Relaxed structures from a DFT study of the gas-phase oxidative addition Ru(CH2CHCHCH2)(CO)2 + SiH4 → RuH(CH2CHCHCH2)(SiH3)(CO)2

They can include metastable forms and fragments. Learned potentials proposed many of the starting structures.

A free molecule (6 C, 10 H, 2 O, 1 Ru and 1 Si atoms, singlet), relaxed in ωB97X-D3(BJ):
20
pbc="F F F"
Ru -0.196 0.399 -0.402
C 0.773 -1.543 -0.795
H 1.656 -1.367 -1.415
H 0.163 -2.397 -1.1
C 0.812 -1.238 0.597
H 0.309 -1.86 1.343
C 1.402 0.004 0.998
H 1.305 0.334 2.035
C 1.934 0.845 -0.021
H 2.517 0.408 -0.836
H 2.236 1.857 0.262
C -0.837 2.047 0.294
O -1.194 3.045 0.725
C -0.087 0.938 -2.268
O -0.034 1.215 -3.37
H -1.64 -0.168 -0.923
Si -1.992 -0.473 0.94
H -2.263 -1.92 0.71
H -3.292 0.244 0.853
H -1.574 -0.367 2.373
